Relaxed structures: Im-3m Li(100) on Cmcm TiSi2(010)

5 cells of Li(100) on 5 of TiSi2(010), with [021] along [201]; the film is strained by +2.6% and +1.4% in the plane and −2.8% along its normal. The learned potential PET-MAD placed the film on the substrate, for up to three pairs of terminations. DFT then relaxed up to 6 Å on each side of the interface, with the rest of the substrate held and the rest of the film rigid, and the same atoms of each slab alone.

The interface (Li35Si40Ti20), relaxed in r2SCAN+rVV10:
95
Lattice="-7.0448 3.5634 0 -3.5224 -7.1268 0 0 0 35.84" pbc="T T F"
Ti -3.526 -6.236 6.61
Ti -7.048 -2.673 6.61
Ti -3.526 -2.673 6.61
Ti -7.048 0.891 6.61
Ti -3.526 0.891 6.61
Si -5.287 -4.454 6.793
Si -8.809 -0.89 6.793
Si -5.287 -0.89 6.793
Si -1.764 -0.89 6.793
Si -5.287 2.673 6.793
Si -8.807 -2.674 8.521
Si -5.284 -2.674 8.521
Si -1.762 -2.674 8.521
Si -5.284 0.889 8.521
Si -1.762 0.889 8.521
Ti -7.044 -4.457 9.189
Ti -3.522 -4.457 9.189
Ti -7.044 -0.893 9.189
Ti -3.522 -0.893 9.189
Ti -7.044 2.67 9.189
Si -3.522 -6.236 11.143
Si -7.045 -2.673 11.143
Si -3.522 -2.673 11.143
Si -7.045 0.891 11.143
Si -3.522 0.891 11.143
Si -5.284 -4.454 11.15
Si -8.806 -0.891 11.15
Si -5.284 -0.891 11.15
Si -1.761 -0.891 11.15
Si -5.284 2.673 11.15
Ti -8.806 -2.673 13.13
Ti -5.284 -2.673 13.13
Ti -1.761 -2.673 13.13
Ti -5.284 0.891 13.13
Ti -1.761 0.891 13.13
Si -7.043 -4.455 13.674
Si -3.522 -4.453 13.679
Si -7.045 -0.891 13.671
Si -3.522 -0.892 13.679
Si -7.046 2.673 13.674
Si -3.519 -6.236 15.264
Si -7.045 -2.673 15.259
Si -3.522 -2.674 15.269
Si -7.044 0.89 15.26
Si -3.524 0.89 15.265
Ti -5.283 2.673 15.845
Ti -5.278 -4.453 15.88
Ti -8.799 -0.885 15.881
Ti -5.289 -0.899 15.88
Ti -1.765 -0.893 15.88
Si -8.787 -2.676 17.846
Si -5.298 0.892 17.841
Si -5.281 -6.236 17.895
Si -7.05 -4.457 17.86
Si -3.498 -4.461 17.919
Si -5.292 -2.685 17.924
Si -1.748 -2.664 17.922
Si -3.544 -0.888 17.914
Si -7.035 2.674 17.858
Si -7.043 -0.893 17.953
Li -3.359 -6.364 19.716
Li -3.68 1.009 19.701
Li -7.175 -2.856 19.829
Li -3.518 -2.673 19.791
Li -6.911 1.065 19.811
Li -5.233 -4.591 19.98
Li -1.806 -0.764 19.963
Li -5.308 -0.952 20.073
Li -8.763 -0.823 20.089
Li -5.28 2.61 21.812
Li -3.276 -5.868 22.549
Li -3.563 0.53 22.528
Li -5.007 -3.409 22.612
Li -1.856 -1.94 22.603
Li -6.962 -0.881 22.634
Li -5.202 -6.228 24.56
Li -2.384 -4.09 24.56
Li -7.315 -3.378 24.56
Li -4.497 -1.24 24.56
Li -6.611 1.611 24.56
Li -4.852 -3.732 26.2
Li -9.783 -3.019 26.2
Li -2.034 -1.594 26.2
Li -6.965 -0.881 26.2
Li -4.147 1.257 26.2
Li -5.205 -6.221 27.813
Li -2.387 -4.083 27.813
Li -7.318 -3.37 27.813
Li -4.5 -1.232 27.813
Li -6.614 1.619 27.813
Li -4.856 -3.725 29.607
Li -9.788 -3.012 29.607
Li -2.038 -1.587 29.607
Li -6.97 -0.874 29.607
Li -4.152 1.264 29.607

The strained slab of Im-3m Li(100) alone (Li35), relaxed in r2SCAN+rVV10:
35
Lattice="-7.0448 3.5634 0 -3.5224 -7.1268 0 0 0 24" pbc="T T F"
Li -4.854 -3.733 6.951
Li -9.786 -3.021 6.951
Li -2.036 -1.596 6.951
Li -6.968 -0.883 6.951
Li -4.15 1.255 6.951
Li -5.203 -6.23 8.745
Li -2.385 -4.092 8.745
Li -7.317 -3.379 8.745
Li -4.499 -1.241 8.745
Li -6.612 1.61 8.745
Li -4.849 -3.74 10.359
Li -9.781 -3.027 10.359
Li -2.031 -1.602 10.359
Li -6.963 -0.889 10.359
Li -4.145 1.249 10.359
Li -5.2 -6.237 12.002
Li -2.382 -4.099 12.002
Li -7.314 -3.386 12.002
Li -4.496 -1.248 12.002
Li -6.609 1.603 12.002
Li -4.85 -3.74 13.642
Li -9.781 -3.027 13.642
Li -2.032 -1.602 13.642
Li -6.964 -0.889 13.642
Li -4.146 1.249 13.642
Li -5.203 -6.229 15.255
Li -2.385 -4.091 15.255
Li -7.317 -3.378 15.255
Li -4.498 -1.24 15.255
Li -6.612 1.611 15.255
Li -4.855 -3.733 17.049
Li -9.786 -3.021 17.049
Li -2.037 -1.595 17.049
Li -6.968 -0.883 17.049
Li -4.15 1.255 17.049

The interface (Li35Si40Ti20), relaxed in r2SCAN+rVV10:
95
Lattice="-7.0448 3.5634 0 -3.5224 -7.1268 0 0 0 36" pbc="T T F"
Si -8.805 -2.675 6.519
Si -5.283 -2.675 6.519
Si -1.76 -2.675 6.519
Si -5.283 0.889 6.519
Si -1.76 0.889 6.519
Ti -7.045 -4.455 7.109
Ti -3.522 -4.455 7.109
Ti -7.045 -0.892 7.109
Ti -3.522 -0.892 7.109
Ti -7.045 2.671 7.109
Si -3.52 -6.234 9.062
Si -8.805 -4.452 9.084
Si -5.282 -4.452 9.084
Si -7.043 -2.67 9.062
Si -3.52 -2.67 9.062
Si -8.805 -0.889 9.084
Si -5.282 -0.889 9.084
Si -1.76 -0.889 9.084
Si -7.043 0.893 9.062
Si -3.52 0.893 9.062
Ti -8.806 -2.672 11.079
Ti -5.284 -2.672 11.079
Ti -1.761 -2.672 11.079
Ti -5.284 0.891 11.079
Ti -1.761 0.891 11.079
Si -7.045 -4.454 11.651
Si -3.522 -4.454 11.651
Si -7.045 -0.891 11.651
Si -3.522 -0.891 11.651
Si -7.045 2.673 11.651
Si -3.522 -6.236 13.227
Si -7.045 -2.673 13.227
Si -3.522 -2.673 13.227
Si -7.045 0.891 13.227
Si -3.522 0.891 13.227
Ti -8.809 -4.452 13.785
Ti -5.285 -4.46 13.785
Ti -8.806 -0.891 13.778
Ti -5.282 -0.885 13.785
Ti -1.758 -0.893 13.785
Si -3.52 -4.462 15.799
Si -7.051 -4.449 15.801
Si -8.813 -2.669 15.792
Si -5.284 -2.673 15.767
Si -1.754 -2.676 15.792
Si -7.048 -0.883 15.799
Si -3.517 -0.897 15.802
Si -5.286 0.895 15.801
Si -1.76 0.886 15.8
Si -7.045 2.673 15.824
Ti -3.529 -2.697 17.706
Ti -7.039 -2.648 17.705
Ti -3.538 -6.247 17.765
Ti -7.03 0.901 17.765
Ti -3.523 0.891 17.756
Si -5.29 -4.462 18.215
Si -5.277 -0.883 18.216
Si -8.775 -4.409 18.535
Si -1.793 -0.935 18.535
Si -8.806 -0.892 18.609
Li -3.778 -4.269 20.314
Li -6.75 -4.042 20.271
Li -3.818 -1.305 20.275
Li -6.789 -1.079 20.315
Li -1.958 0.824 20.317
Li -5.088 0.956 20.311
Li -1.635 -2.703 20.366
Li -8.931 -2.642 20.372
Li -7.045 2.671 20.444
Li -8.81 -0.877 22.545
Li -5.279 -2.68 22.726
Li -3.854 -6.071 22.773
Li -7.964 -4.561 22.836
Li -2.595 -0.796 22.838
Li -6.697 0.718 22.766
Li -5.638 -5.173 24.795
Li -2.82 -3.035 24.795
Li -7.751 -2.323 24.795
Li -4.933 -0.185 24.795
Li -7.047 2.666 24.795
Li -3.175 -5.527 26.436
Li -5.288 -2.677 26.436
Li -2.47 -0.539 26.436
Li -7.402 0.174 26.436
Li -4.583 2.312 26.436
Li -5.641 -5.166 28.049
Li -2.823 -3.028 28.049
Li -7.754 -2.315 28.049
Li -4.936 -0.177 28.049
Li -7.05 2.674 28.049
Li -3.179 -5.521 29.843
Li -5.293 -2.67 29.843
Li -2.474 -0.532 29.843
Li -7.406 0.181 29.843
Li -4.588 2.319 29.843

The interface (Li35Si40Ti20), relaxed in r2SCAN+rVV10:
95
Lattice="-7.0448 3.5634 0 -3.5224 -7.1268 0 0 0 38.4" pbc="T T F"
Si -3.527 -6.234 7.578
Si -8.808 -4.448 7.594
Si -5.286 -4.448 7.594
Si -7.049 -2.671 7.578
Si -3.527 -2.671 7.578
Si -8.808 -0.885 7.594
Si -5.286 -0.885 7.594
Si -1.763 -0.885 7.594
Si -7.049 0.892 7.578
Si -3.527 0.892 7.578
Ti -8.809 -2.671 9.608
Ti -5.286 -2.671 9.608
Ti -1.764 -2.672 9.608
Ti -5.286 0.892 9.608
Ti -1.764 0.892 9.608
Si -7.048 -4.452 10.095
Si -3.525 -4.452 10.095
Si -7.048 -0.889 10.095
Si -3.525 -0.889 10.095
Si -7.048 2.674 10.095
Si -3.523 -6.236 11.712
Si -7.045 -2.673 11.712
Si -3.523 -2.673 11.712
Si -7.045 0.89 11.712
Si -3.523 0.89 11.712
Ti -5.284 -4.454 12.332
Ti -8.806 -0.891 12.332
Ti -5.284 -0.891 12.332
Ti -1.761 -0.891 12.332
Ti -5.284 2.673 12.332
Si -7.044 -4.454 14.32
Si -3.523 -4.455 14.323
Si -8.804 -2.672 14.304
Si -5.282 -2.675 14.305
Si -1.761 -2.671 14.305
Si -7.045 -0.891 14.321
Si -3.522 -0.891 14.322
Si -5.283 0.891 14.304
Si -1.761 0.891 14.303
Si -7.045 2.673 14.321
Ti -3.522 -6.235 16.28
Ti -7.039 -2.678 16.284
Ti -3.52 -2.676 16.288
Ti -7.048 0.896 16.284
Ti -3.523 0.891 16.281
Si -8.805 -4.447 16.936
Si -8.805 -0.896 16.941
Si -5.28 -0.895 16.931
Si -5.284 -4.484 16.972
Si -1.763 -0.863 16.968
Si -8.805 -2.673 18.531
Si -5.281 -2.675 18.514
Si -1.762 -2.671 18.512
Si -5.28 0.89 18.495
Si -1.76 0.889 18.646
Ti -7.052 -4.452 18.985
Ti -3.511 -4.454 18.97
Ti -7.042 -0.889 18.955
Ti -3.532 -0.894 18.974
Ti -7.037 2.666 18.963
Li -5.135 -2.854 20.905
Li -9.078 -2.775 20.936
Li -1.816 -2.504 20.916
Li -5.2 0.956 20.886
Li -5.244 -6.248 21.185
Li -7.058 -1.061 21.863
Li -7.175 -4.126 22.292
Li -3.974 -0.921 22.38
Li -3.089 -4.218 22.485
Li -6.917 2.155 22.494
Li -5.127 -3.358 24.258
Li -9.725 -2.868 24.261
Li -2.115 -1.588 24.331
Li -4.435 1.263 24.336
Li -7.13 -0.661 24.436
Li -5.354 -6.076 26.026
Li -2.536 -3.938 26.026
Li -7.468 -3.225 26.026
Li -4.65 -1.087 26.026
Li -6.763 1.764 26.026
Li -5.004 -3.579 27.666
Li -9.936 -2.866 27.666
Li -2.186 -1.441 27.666
Li -7.118 -0.728 27.666
Li -4.3 1.41 27.666
Li -5.357 -6.068 29.279
Li -2.539 -3.93 29.279
Li -7.471 -3.217 29.279
Li -4.653 -1.079 29.279
Li -6.766 1.772 29.279
Li -5.009 -3.572 31.073
Li -9.94 -2.86 31.073
Li -2.191 -1.434 31.073
Li -7.122 -0.722 31.073
Li -4.304 1.416 31.073
